Relaxed structures from a DFT study of cyclo[CH2CHCHCHCHCH] adsorbed on N/Ti-terminated TiN(100)

They can include metastable forms and reference structures, such as a clean host or a free molecule. Learned potentials proposed many of the starting structures, and made any amorphous part.

A slab (C6H7N48Ti48), relaxed in rev-vdW-DF2 with the first 48 atoms held:
109
Lattice="10.7848 0 0 -4.148 9.9552 0 0 0 22.5" pbc="T T F"
N 0.01 0 6
Ti 2.084 0.415 6
N 4.158 0.83 6
Ti 6.232 1.244 6
N 8.306 1.659 6
Ti -0.405 2.074 6
N 1.669 2.489 6
Ti 3.743 2.904 6
N 5.817 3.318 6
Ti 7.891 3.733 6
N -0.82 4.148 6
Ti 1.254 4.563 6
N 3.328 4.978 6
Ti 5.402 5.392 6
N 7.476 5.807 6
Ti -1.234 6.222 6
N 0.84 6.637 6
Ti 2.914 7.052 6
N 4.988 7.466 6
Ti 7.062 7.881 6
N -1.649 8.296 6
Ti 0.425 8.711 6
N 2.499 9.126 6
Ti 4.573 9.54 6
Ti 0.01 0 8.115
N 2.084 0.415 8.115
Ti 4.158 0.83 8.115
N 6.232 1.244 8.115
Ti 8.306 1.659 8.115
N -0.405 2.074 8.115
Ti 1.669 2.489 8.115
N 3.743 2.904 8.115
Ti 5.817 3.318 8.115
N 7.891 3.733 8.115
Ti -0.82 4.148 8.115
N 1.254 4.563 8.115
Ti 3.328 4.978 8.115
N 5.402 5.392 8.115
Ti 7.476 5.807 8.115
N -1.234 6.222 8.115
Ti 0.84 6.637 8.115
N 2.914 7.052 8.115
Ti 4.988 7.466 8.115
N 7.062 7.881 8.115
Ti -1.649 8.296 8.115
N 0.425 8.711 8.115
Ti 2.499 9.126 8.115
N 4.573 9.54 8.115
Ti 2.077 0.413 10.232
N 4.158 0.826 10.246
Ti 6.237 1.224 10.232
N 8.306 1.655 10.23
Ti -0.404 2.061 10.233
N 1.668 2.486 10.246
Ti 3.743 2.892 10.22
N 5.817 3.319 10.242
Ti 7.893 3.736 10.218
N -0.82 4.146 10.241
Ti 1.251 4.558 10.22
N 3.328 4.978 10.245
Ti 5.402 5.415 10.222
N 7.474 5.811 10.242
Ti -1.24 6.222 10.218
N 0.845 6.639 10.245
Ti 2.936 7.075 10.236
N 4.987 7.467 10.246
Ti 7.034 7.887 10.235
N -1.651 8.297 10.246
Ti 0.441 8.72 10.23
Ti 4.573 9.52 10.217
N 2.503 9.125 10.254
N -4.14 9.954 10.255
Ti 4.162 0.825 12.241
Ti 8.304 1.673 12.234
Ti 1.669 2.483 12.241
Ti 5.817 3.316 12.229
Ti -0.819 4.148 12.233
Ti 3.328 4.973 12.233
Ti 7.478 5.804 12.234
Ti 0.838 6.638 12.232
Ti -1.649 8.298 12.234
Ti 10.768 0 12.313
Ti 2.525 9.134 12.317
N 4.572 9.549 12.278
N 2.084 0.412 12.398
N 6.229 1.256 12.374
N -0.406 2.085 12.377
N 3.743 2.902 12.386
N 7.89 3.737 12.378
N 1.255 4.562 12.387
N 5.403 5.382 12.383
N -1.232 6.222 12.385
N 2.903 7.029 12.356
Ti 4.99 7.458 12.369
N 7.08 7.868 12.356
N 0.426 8.708 12.396
H 8.292 1.624 14.374
C 4.916 7.853 14.691
C 3.568 8.337 14.908
C 5.959 8.835 14.914
C 9.871 0.22 15.015
H 5.128 6.83 15.024
H 2.768 7.599 15.011
H 6.988 8.476 15.019
C 3.248 9.663 15.002
C 8.466 0.773 15.094
H 6.372 -0.001 15.251
H -0.092 0.899 15.261
H 8.346 1.329 16.05

A slab (C6H7N48Ti48), relaxed in rev-vdW-DF2 with the first 48 atoms held:
109
Lattice="10.7848 0 0 -4.148 9.9552 0 0 0 22.5" pbc="T T F"
N 0.01 0 6
Ti 2.084 0.415 6
N 4.158 0.83 6
Ti 6.232 1.244 6
N 8.306 1.659 6
Ti -0.405 2.074 6
N 1.669 2.489 6
Ti 3.743 2.904 6
N 5.817 3.318 6
Ti 7.891 3.733 6
N -0.82 4.148 6
Ti 1.254 4.563 6
N 3.328 4.978 6
Ti 5.402 5.392 6
N 7.476 5.807 6
Ti -1.234 6.222 6
N 0.84 6.637 6
Ti 2.914 7.052 6
N 4.988 7.466 6
Ti 7.062 7.881 6
N -1.649 8.296 6
Ti 0.425 8.711 6
N 2.499 9.126 6
Ti 4.573 9.54 6
Ti 0.01 0 8.115
N 2.084 0.415 8.115
Ti 4.158 0.83 8.115
N 6.232 1.244 8.115
Ti 8.306 1.659 8.115
N -0.405 2.074 8.115
Ti 1.669 2.489 8.115
N 3.743 2.904 8.115
Ti 5.817 3.318 8.115
N 7.891 3.733 8.115
Ti -0.82 4.148 8.115
N 1.254 4.563 8.115
Ti 3.328 4.978 8.115
N 5.402 5.392 8.115
Ti 7.476 5.807 8.115
N -1.234 6.222 8.115
Ti 0.84 6.637 8.115
N 2.914 7.052 8.115
Ti 4.988 7.466 8.115
N 7.062 7.881 8.115
Ti -1.649 8.296 8.115
N 0.425 8.711 8.115
Ti 2.499 9.126 8.115
N 4.573 9.54 8.115
N 0.012 0.002 10.244
Ti 2.102 0.42 10.228
Ti 6.215 1.256 10.219
N 8.302 1.659 10.246
Ti -0.408 2.072 10.222
N 1.674 2.488 10.245
Ti 3.766 2.889 10.235
Ti 7.873 3.726 10.232
N -0.822 4.146 10.242
Ti 1.259 4.56 10.22
N 3.331 4.973 10.245
Ti 5.404 5.374 10.228
N 7.476 5.806 10.246
Ti -1.233 6.221 10.221
N 0.84 6.64 10.242
Ti 2.914 7.055 10.222
N 4.986 7.463 10.244
Ti 7.058 7.884 10.221
N -1.649 8.297 10.246
Ti 0.425 8.73 10.232
N 2.497 9.129 10.246
Ti 4.567 9.544 10.222
N 4.157 0.832 10.256
N 5.815 3.318 10.256
Ti 0.006 0.003 12.235
Ti 8.301 1.653 12.249
Ti 1.669 2.485 12.235
Ti -0.818 4.146 12.233
Ti 3.332 4.978 12.235
Ti 7.473 5.807 12.239
Ti 0.842 6.637 12.233
Ti 4.984 7.469 12.235
Ti -1.65 8.299 12.239
Ti 2.502 9.134 12.25
N 6.236 1.242 12.287
N 3.73 2.913 12.342
N 2.075 0.412 12.383
Ti 4.18 0.826 12.356
N -0.404 2.074 12.388
Ti 5.83 3.299 12.357
N 7.903 3.742 12.375
N 1.256 4.562 12.384
N 5.402 5.401 12.383
N -1.234 6.221 12.386
N 2.914 7.051 12.388
N 7.062 7.881 12.385
N 0.421 8.697 12.375
N 4.576 9.538 12.379
C 4.314 1.04 14.845
C 5.71 3.082 14.84
H 3.349 0.529 14.94
H 3.535 3.07 14.857
H 5.837 4.167 14.939
C 5.474 0.282 15.033
C 6.838 2.276 15.03
H 7.83 2.745 15.022
H 1.25 9.144 15.026
C 6.741 0.88 15.194
C 4.379 2.495 15.274
H 7.632 0.271 15.354
H 4.28 2.563 16.383

A slab (C6H7N48Ti48), relaxed in rev-vdW-DF2 with the first 48 atoms held:
109
Lattice="10.7848 0 0 -4.148 9.9552 0 0 0 22.5" pbc="T T F"
N 0.01 0 6
Ti 2.084 0.415 6
N 4.158 0.83 6
Ti 6.232 1.244 6
N 8.306 1.659 6
Ti -0.405 2.074 6
N 1.669 2.489 6
Ti 3.743 2.904 6
N 5.817 3.318 6
Ti 7.891 3.733 6
N -0.82 4.148 6
Ti 1.254 4.563 6
N 3.328 4.978 6
Ti 5.402 5.392 6
N 7.476 5.807 6
Ti -1.234 6.222 6
N 0.84 6.637 6
Ti 2.914 7.052 6
N 4.988 7.466 6
Ti 7.062 7.881 6
N -1.649 8.296 6
Ti 0.425 8.711 6
N 2.499 9.126 6
Ti 4.573 9.54 6
Ti 0.01 0 8.115
N 2.084 0.415 8.115
Ti 4.158 0.83 8.115
N 6.232 1.244 8.115
Ti 8.306 1.659 8.115
N -0.405 2.074 8.115
Ti 1.669 2.489 8.115
N 3.743 2.904 8.115
Ti 5.817 3.318 8.115
N 7.891 3.733 8.115
Ti -0.82 4.148 8.115
N 1.254 4.563 8.115
Ti 3.328 4.978 8.115
N 5.402 5.392 8.115
Ti 7.476 5.807 8.115
N -1.234 6.222 8.115
Ti 0.84 6.637 8.115
N 2.914 7.052 8.115
Ti 4.988 7.466 8.115
N 7.062 7.881 8.115
Ti -1.649 8.296 8.115
N 0.425 8.711 8.115
Ti 2.499 9.126 8.115
N 4.573 9.54 8.115
N 0.009 0 10.243
Ti 2.08 0.409 10.223
N 4.159 0.834 10.246
Ti 6.233 1.271 10.227
N 8.303 1.66 10.244
Ti -0.414 2.069 10.22
N 1.673 2.492 10.246
Ti 3.763 2.934 10.236
Ti 7.865 3.725 10.229
N -0.82 4.149 10.245
Ti 1.279 4.574 10.227
Ti 5.387 5.37 10.22
N 7.474 5.806 10.247
Ti -1.231 6.226 10.223
N 0.842 6.634 10.244
Ti 2.916 7.025 10.229
N 4.988 7.464 10.248
Ti 7.064 7.884 10.226
N -1.649 8.296 10.243
Ti 0.424 8.701 10.22
N 2.499 9.126 10.245
Ti 4.576 9.545 10.223
N 5.814 3.318 10.255
N 3.329 4.974 10.255
Ti 0.008 0 12.238
Ti 4.161 0.83 12.233
Ti 8.302 1.658 12.24
Ti 1.668 2.492 12.233
Ti -0.823 4.148 12.23
Ti 7.469 5.812 12.249
Ti 0.84 6.632 12.24
Ti 4.995 7.461 12.249
Ti -1.649 8.294 12.238
Ti 2.501 9.123 12.23
N 3.733 2.889 12.341
N 5.406 5.398 12.287
N 2.086 0.417 12.388
N 6.233 1.235 12.38
N -0.403 2.075 12.384
Ti 5.821 3.343 12.361
N 7.905 3.731 12.373
N 1.245 4.56 12.38
Ti 3.349 4.99 12.36
N -1.234 6.221 12.389
N 2.906 7.064 12.373
N 7.063 7.884 12.382
N 0.425 8.713 12.384
N 4.572 9.54 12.389
C 5.614 3.481 14.835
C 3.552 4.847 14.837
H 6.14 2.524 14.939
H 3.595 2.674 14.855
H 2.466 4.959 14.94
H 7.451 4.592 15.024
C 6.356 4.652 15.028
C 4.342 5.987 15.029
H 3.86 6.972 15.025
C 5.74 5.909 15.194
C 4.16 3.525 15.27
H 6.336 6.809 15.354
H 4.095 3.427 16.38
